Relaxed structures from a DFT study of the reaction CH3* → CH3(g) (desorption of a radical) at a surface P atom on otherwise H-covered GaP(001)-2×2

They can include metastable forms and reference structures, such as a clean host or a free molecule. Learned potentials proposed many of the starting structures, and made any amorphous part.

A slab (CGa24H18P32), relaxed in r2SCAN+rVV10 with the first 28 atoms held:
75
Lattice="10.8736 0 0 0 10.8736 0 0 0 25" pbc="T T F"
H 0.59 0.59 6
H 6.027 0.59 6
H 2.128 2.128 6
H 7.565 2.128 6
H 4.846 4.846 6
H 10.283 4.846 6
H 0.59 6.027 6
H 6.027 6.027 6
H 2.128 7.565 6
H 7.565 7.565 6
H 4.846 10.283 6
H 10.283 10.283 6
P 1.359 1.359 6.929
P 6.796 1.359 6.929
P 4.078 4.078 6.929
P 9.514 4.078 6.929
P 1.359 6.796 6.929
P 6.796 6.796 6.929
P 4.078 9.514 6.929
P 9.514 9.514 6.929
Ga 2.718 0 8.288
Ga 8.155 0 8.288
Ga 0 2.718 8.288
Ga 5.437 2.718 8.288
Ga 2.718 5.437 8.288
Ga 8.155 5.437 8.288
Ga 0 8.155 8.288
Ga 5.437 8.155 8.288
P 6.868 4.029 9.641
P 1.352 4.111 9.642
P 4.026 6.872 9.649
P 1.431 9.466 9.641
P 6.789 9.549 9.642
P 4.115 1.349 9.652
P 9.465 1.434 9.65
P 9.552 6.786 9.652
Ga 0.031 0.024 10.84
Ga 5.466 5.463 10.837
Ga 2.772 2.778 10.897
Ga 8.208 8.214 10.897
Ga 5.475 0.02 11.126
Ga 0.039 5.457 11.126
Ga 8.206 2.785 11.167
Ga 2.768 8.223 11.169
P 1.393 1.39 12.138
P 6.828 6.828 12.133
P 4.129 4.13 12.168
P 9.567 9.564 12.172
P 6.833 1.399 12.574
P 9.563 4.128 12.603
P 1.399 6.833 12.577
P 4.128 9.562 12.606
Ga 2.692 0.263 13.724
Ga 0.109 2.539 13.718
Ga 5.28 2.839 13.729
Ga 2.977 5.421 13.73
Ga 8.108 5.688 13.722
Ga 5.548 7.97 13.722
Ga 10.705 8.254 13.73
Ga 8.408 10.86 13.726
P 2.034 3.487 14.835
P 7.469 8.923 14.835
P 6.225 4.733 14.88
P 0.768 10.19 14.851
P 3.607 1.922 15.142
P 4.651 6.31 15.15
P 9.032 7.348 15.142
P 10.071 0.89 15.153
H 1.691 3.815 16.168
H 7.126 9.251 16.168
H 1.104 9.869 16.187
H 7.467 3.503 16.549
C 6.697 4.277 16.595
H 5.831 3.888 17.13
H 7.094 5.146 17.12
